Relaxed crystal structures

BeAlAsTe (Pca21), relaxed in r2SCAN+rVV10:
{"group": "Pca2_1", "cell": {"a": 6.896, "b": 7.97, "c": 6.572}, "sites": [["Al", "4a", 0.0946, 0.1128, 0], ["As", "4a", 0.0743, 0.1345, 0.3716], ["Be", "4a", 0.0744, 0.6338, 0.9783], ["Te", "4a", 0.0905, 0.6188, 0.3524]]}

BeAlAsTe (Pmn21), relaxed in r2SCAN+rVV10:
{"group": "Pmn2_1", "cell": {"a": 3.986, "b": 6.903, "c": 6.573}, "sites": [["Al", "2a", 0, 0.066, 0], ["As", "2a", 0, 0.0968, 0.3713], ["Be", "2a", 0, 0.4036, 0.4762], ["Te", "2a", 0, 0.4262, 0.8506]]}

BeAlAsTe (P3m1), relaxed in r2SCAN+rVV10:
{"group": "P3m1", "cell": {"a": 3.989, "c": 6.583}, "sites": [["Al", "1b", "1/3", "2/3", 0], ["Te", "1b", "1/3", "2/3", 0.4067], ["Be", "1c", "2/3", "1/3", 0.5387], ["As", "1c", "2/3", "1/3", 0.8798]]}

LiSiAsTe (Pca21), relaxed in r2SCAN+rVV10:
{"group": "Pca2_1", "cell": {"a": 6.734, "b": 9.386, "c": 6.261}, "sites": [["Si", "4a", 0.0974, 0.1046, 0], ["As", "4a", 0.0684, 0.1029, 0.3805], ["Li", "4a", 0.0845, 0.6439, 0.9641], ["Te", "4a", 0.013, 0.6534, 0.4001]]}
